Relaxed structures: Ba4CuAgAu2O8

In Ba4CuAgAu2O8, every Au atom was replaced by Sc, In or Sb. Each began in the structure of Ba4CuAgAu2O8, and the atoms and the lattice relaxed within its symmetry.

Ba4CuAgAu2O8 (I4/mmm), relaxed in PBEsol (VASP):
{"group": "I4/mmm", "cell": {"a": 5.512, "c": 18.082}, "sites": [["Ag", "2a", 0, 0, 0], ["Au", "4e", 0, 0, 0.2506], ["Ba", "8g", 0, 0.5, 0.1089], ["Cu", "2b", 0, 0, 0.5], ["O", "4e", 0, 0, 0.1422], ["O", "4e", 0, 0, 0.3589], ["O", "8h", 0.2396, 0.2396, 0.5]]}

Ba4CuAgSc2O8 (I4/mmm), unstable to distortion according to a learned potential, relaxed in PBEsol (VASP):
{"group": "I4/mmm", "cell": {"a": 5.564, "c": 19.222}, "sites": [["Ag", "2a", 0, 0, 0], ["Ba", "8g", 0, 0.5, 0.0976], ["Cu", "2b", 0, 0, 0.5], ["O", "4e", 0, 0, 0.1489], ["O", "4e", 0, 0, 0.3479], ["O", "8h", 0.2371, 0.2371, 0.5], ["Sc", "4e", 0, 0, 0.2488]]}

Ba4CuAgIn2O8 (I4/mmm), unstable to distortion according to a learned potential, relaxed in PBEsol (VASP):
{"group": "I4/mmm", "cell": {"a": 5.594, "c": 18.963}, "sites": [["Ag", "2a", 0, 0, 0], ["Ba", "8g", 0, 0.5, 0.0981], ["Cu", "2b", 0, 0, 0.5], ["In", "4e", 0, 0, 0.2492], ["O", "4e", 0, 0, 0.1427], ["O", "4e", 0, 0, 0.3552], ["O", "8h", 0.2374, 0.2374, 0.5]]}

Ba4CuAgSb2O8 (I4/mmm), unstable to distortion according to a learned potential, relaxed in PBEsol (VASP):
{"group": "I4/mmm", "cell": {"a": 5.523, "c": 19.067}, "sites": [["Ag", "2a", 0, 0, 0], ["Ba", "8g", 0, 0.5, 0.0998], ["Cu", "2b", 0, 0, 0.5], ["O", "4e", 0, 0, 0.1413], ["O", "4e", 0, 0, 0.3575], ["O", "8h", 0.2384, 0.2384, 0.5], ["Sb", "4e", 0, 0, 0.25]]}
